Relaxed surfaces of CdGa2O4 (R3m)

Miller indices refer to the conventional cell with roughly a = 6.0 Å, c = 15.3 Å. A slab's termination, or an adsorbate's site, needn't be the most stable one. Unless it was free, the lattice is the bulk crystal's, which may come from another functional.

A (01-12) slab (12 Cd, 24 Ga and 48 O atoms), relaxed in PBEsol with the first 30 atoms held:
84
Lattice="0 6.1806 0 -12.0615 0 0 0 0 27.3255" pbc="T T F"
Cd -6.031 1.882 11.505
Cd 0 1.882 11.505
O -6.031 0.048 12.545
O 0 0.048 12.545
O -9.046 0.323 12.55
O -3.015 0.323 12.55
O -9.046 3.622 12.64
O -3.015 3.622 12.64
Ga -10.587 4.995 12.597
Ga -7.505 4.995 12.597
Ga -4.556 4.995 12.597
Ga -1.474 4.995 12.597
O -6.031 3.624 12.693
O 0 3.624 12.693
Ga -9.046 2.053 13.729
Ga -3.015 2.053 13.729
O -10.685 4.885 14.515
O -7.407 4.885 14.515
O -4.654 4.885 14.515
O -1.377 4.885 14.515
Cd -6.031 0.426 14.727
Cd 0 0.426 14.727
Ga -6.031 3.556 14.707
Ga 0 3.556 14.707
O -10.591 2.115 14.851
O -7.501 2.115 14.851
O -4.56 2.115 14.851
O -1.47 2.115 14.851
Cd -9.046 5.12 15.82
Cd -3.015 5.12 15.82
O -3.115 2.597 7.586
O -9.078 2.435 7.718
Cd -2.575 4.589 7.675
O -6.001 0.498 8.206
O -0.03 0.457 8.206
Ga -10.388 1.228 8.333
Ga -7.689 1.317 8.342
O -0.615 3.581 8.348
O -2.865 0.263 8.422
Ga -1.516 1.737 8.389
Ga -4.734 1.968 8.401
O -5.878 3.459 8.462
O -9.019 6.115 8.564
Ga -5.999 5.038 9.416
Ga -0.073 5.019 9.445
Cd -9.038 3.55 9.845
O -10.396 1.719 10.159
O -7.72 1.735 10.186
O -4.343 1.699 10.198
O -1.696 1.72 10.246
Cd -3.026 3.414 10.447
Ga -3.02 0.33 10.452
O -10.579 5.037 10.527
O -4.444 5.115 10.539
Ga -9.035 0.364 10.561
O -7.549 5.078 10.556
O -1.592 5.114 10.601
O -6.03 3.375 16.626
O -0.001 3.526 16.835
O -9.057 0.762 16.935
O -3.004 0.762 16.935
Ga -7.482 2.141 16.896
Ga -4.579 2.141 16.899
O -6.029 0.723 16.969
O -0.001 0.823 17.04
Ga -10.47 2.114 16.952
Ga -1.59 2.115 16.958
O -9.033 3.354 17.019
O -3.028 3.355 17.019
Ga 0 5.136 17.916
Ga -8.99 0.547 18.846
Ga -3.071 0.546 18.846
Ga -6.031 0.44 18.866
O -7.486 1.874 18.877
O -4.573 1.875 18.878
O -10.552 5.413 18.994
O -1.511 5.412 18.994
O -10.236 2.014 19.088
O -1.823 2.013 19.087
Cd -8.719 3.732 19.214
Cd -3.342 3.732 19.215
O -7.625 5.572 19.41
O -4.437 5.572 19.411
Cd -12.06 1.086 19.624

A (11-20) slab (8 Cd, 16 Ga and 32 O atoms), relaxed in PBEsol with the first 22 atoms held:
56
Lattice="6.1806 0 0 0.2961 8.6303 0 0 0 26.5079" pbc="T T F"
O 6.208 2.126 11.746
O 3.326 2.216 11.746
Ga 1.757 3.305 11.746
Cd 4.824 5.396 11.746
O 2.99 6.436 11.746
O 0.386 6.584 11.746
Ga 0.318 8.599 11.746
Cd 3.368 8.618 11.746
O 1.647 8.406 13.123
O 4.761 0.112 13.217
Ga 1.756 6.489 13.221
Ga 4.699 2.173 13.287
O 1.819 4.427 13.291
O 4.589 4.091 13.385
Cd 1.586 1.081 14.762
O 5.932 2.121 14.762
O 3.328 2.269 14.762
Ga 3.26 4.283 14.762
Cd 6.31 4.303 14.762
O 3.266 6.441 14.762
O 0.384 6.531 14.762
Ga 4.995 7.62 14.762
O 4.51 4.609 7.307
Cd 5.694 2.958 7.634
O 4.623 8.106 7.617
O 0.567 1.216 7.874
Ga 4.727 6.299 8.024
Cd 2.585 0.495 8.368
O 3.665 2.334 8.751
O 6.396 6.601 8.837
Ga 6.158 8.475 8.753
O 3.066 6.07 8.891
Ga 3.34 4.201 8.993
O 4.939 4.087 10.052
O 1.793 4.271 10.193
Ga 1.659 6.323 10.193
O 1.632 8.364 10.162
O 4.897 0.369 10.345
Ga 4.724 2.289 10.41
Ga 1.781 6.604 16.098
O 1.955 4.684 16.163
Ga 4.601 2.008 16.315
O 4.574 4.049 16.346
O 5.032 8.586 16.315
O 1.996 8.402 16.456
Ga 0.398 8.516 17.515
O 6.009 1.755 17.617
O 3.158 2.286 17.671
Ga 2.919 4.16 17.755
O 0.723 6.649 17.757
Cd 5.823 4.81 18.14
Ga 1.489 1.984 18.484
O 3.805 5.531 18.634
O 1.384 3.791 18.891
Cd 2.752 7.273 18.874
O 1.272 0.294 19.201

A (01-12) slab (6 Cd, 12 Ga and 24 O atoms), relaxed in PBEsol with the first 14 atoms held:
42
Lattice="6.0308 0 0 0 6.1806 0 0 0 26.2859" pbc="T T F"
O 3.015 2.99 11.505
O 0 3.266 11.51
O 0 0.384 11.6
Ga 1.541 1.756 11.558
Ga 4.49 1.756 11.558
O 3.015 0.386 11.654
Ga 0 4.995 12.689
O 1.639 1.647 13.475
O 4.392 1.647 13.475
Ga 3.015 0.318 13.668
Cd 3.015 3.368 13.687
O 1.545 5.057 13.811
O 4.486 5.057 13.811
Cd 0 1.882 14.781
O 0 5.71 6.907
O 3.015 3.39 7.278
O 0 3.284 7.441
Ga 1.519 4.638 7.406
Ga 4.512 4.638 7.406
O 3.015 6.137 7.535
Ga 3.015 1.714 8.31
Cd 0 0.285 9.079
O 1.306 4.681 9.293
O 4.725 4.681 9.293
Ga 0 3.282 9.392
O 1.482 1.858 9.529
O 4.549 1.858 9.529
Cd 3.015 4.838 10.449
O 3.015 0.261 15.814
Ga 1.471 5.049 15.847
Ga 4.56 5.049 15.847
O 0 3.705 15.877
O 0 0.105 15.984
O 3.015 3.689 15.98
Ga 3.015 1.912 16.816
Ga 0 3.446 17.747
O 1.501 2.139 17.994
O 4.53 2.139 17.994
O 1.32 4.88 17.964
O 4.711 4.88 17.964
Cd 0 0.461 18.208
Cd 3.015 3.907 18.741

A (11-26) slab (12 Cd, 24 Ga and 48 O atoms), relaxed in PBEsol with the first 32 atoms held:
84
Lattice="8.6354 0 0 -4.2117 9.5588 0 0 0 26.1195" pbc="T T F"
Cd 4.516 1.99 10.967
Ga -1.879 6.74 10.984
O 6.752 2.047 11.135
O 4.699 6.85 11.087
Ga 3.575 5.38 11.564
O 0.034 3.985 11.739
Ga 6.757 3.949 11.937
O -1.874 8.686 11.915
Ga 4.605 8.708 11.98
O 4.699 3.926 12.085
O 2.594 8.753 12.11
Cd 1.347 2.496 12.449
O -1.889 5.744 12.629
O 0.034 0.884 12.798
Ga 6.757 1.033 12.932
Cd 0.305 5.842 12.915
O 4.699 1.143 13.036
O 2.541 5.899 13.084
Ga -0.637 9.232 13.512
O 4.458 7.837 13.688
Ga 4.605 3.001 13.928
O 6.761 2.979 13.864
Ga 2.545 7.801 13.885
O 0.487 7.777 14.034
O 2.594 3.045 14.058
Cd 5.77 6.347 14.397
O 6.747 0.036 14.577
O 4.458 4.735 14.747
Cd 0.305 0.134 14.864
Ga 2.545 4.884 14.881
O 2.541 0.192 15.032
O 0.487 4.994 14.984
O 0.207 8.917 7.163
O 4.236 5.729 7.92
Ga 4.76 0.863 8.143
O 1.783 0.582 8.282
O 3.809 2.537 8.265
O 0.6 5.834 8.288
Ga -0.13 7.566 8.287
O 6.399 1.742 8.414
Cd 5.399 4.041 8.589
Ga 2.543 5.965 8.553
O 2.519 7.804 8.63
Cd 4.697 7.908 8.57
Ga 2.043 2.314 8.828
O 0.34 3.038 9.095
O -1.81 7.659 9.25
Ga 7.818 1.575 9.61
O 4.277 0.071 9.836
Ga 0.187 4.8 9.957
Ga -1.899 9.54 10.003
O -1.841 4.831 10.114
O 0.148 0.012 10.213
O 2.376 4.973 10.186
Cd 1.536 8.144 10.468
O 2.385 1.828 10.678
O 0.052 6.598 10.842
Ga -0.697 3.53 15.241
O 4.47 2.101 15.73
O 2.386 6.769 15.726
Ga 0.397 6.942 15.721
Ga 2.502 2.112 15.835
O 0.389 2.147 15.879
O -1.515 6.991 16.106
Cd 6.004 0.708 16.496
O 2.558 3.916 16.587
O -1.676 4.169 16.681
Cd 4.777 3.982 16.824
O 0.474 8.504 16.889
Ga -1.392 8.912 16.878
O 4.095 8.999 17.131
O 2.151 1.004 17.425
Ga 3.389 7.305 17.356
O 4.722 6.039 17.645
Ga 0.271 1.271 17.69
Ga -2.126 6.315 17.856
O 7.067 1.727 18.137
Ga -1.069 3.528 18.362
Cd 1.768 4.608 18.444
O -1.678 7.997 18.575
O 2.214 6.674 18.707
O 0.616 2.897 18.787
O -1.119 5.266 19.012
Cd 0.309 7.441 18.957

A (01-15) slab (8 Cd, 16 Ga and 32 O atoms), relaxed in PBEsol with the first 23 atoms held:
56
Lattice="6.0308 0 0 3.0154 10.0919 0 0 0 24.9509" pbc="T T F"
Ga 3.015 5.762 10.554
Cd 6.031 3.865 10.76
Ga 4.556 8.905 10.789
Ga 7.505 8.905 10.789
Cd 3.015 2.053 11.113
O 6.031 10.043 11.269
O 6.031 0.198 11.391
O 4.56 5.338 11.595
O 7.501 5.338 11.595
Ga 6.031 6.702 12.081
O 4.654 7.986 12.475
O 7.407 7.986 12.475
O 3.015 3.121 12.933
O 6.031 3.142 12.883
Ga 6.031 1.257 13.197
Ga 1.541 4.4 13.432
Ga 4.49 4.4 13.432
Cd 6.031 9.452 13.403
Cd 3.015 7.641 13.756
O 3.015 5.538 13.912
O 6.031 5.785 14.034
O 1.545 0.834 14.238
O 4.486 0.834 14.238
O 4.22 7.316 6.823
O 3.039 2.325 7.591
O 6.077 2.211 7.666
Cd 2.924 8.434 7.841
Ga 4.577 3.363 8.243
Ga 1.522 3.407 8.269
Cd 5.438 6.713 8.337
O 6.037 4.633 8.473
Ga 3.062 0.757 8.593
O 7.636 9.837 8.863
O 3.046 4.594 8.984
O 4.509 9.922 8.955
Ga 6.084 1.114 9.338
O 4.648 2.29 9.825
O 1.372 2.406 9.881
O 3.016 7.675 10.128
O 6.029 7.63 10.215
Ga 3.1 2.115 14.77
O 1.696 3.437 15.151
O 4.409 3.52 15.199
O 5.795 8.639 15.546
O 2.932 8.806 15.556
Ga 5.797 6.805 15.824
Ga 4.482 9.999 15.971
Cd 6.061 2.749 16.205
Cd 2.969 4.884 16.157
O 3.043 1.033 16.419
O 7.365 6.268 16.61
Ga 7.56 9.996 16.588
O 4.214 6.53 16.83
O 6.184 0.851 16.955
Ga 2.632 7.575 17.019
O 7.731 8.786 17.962
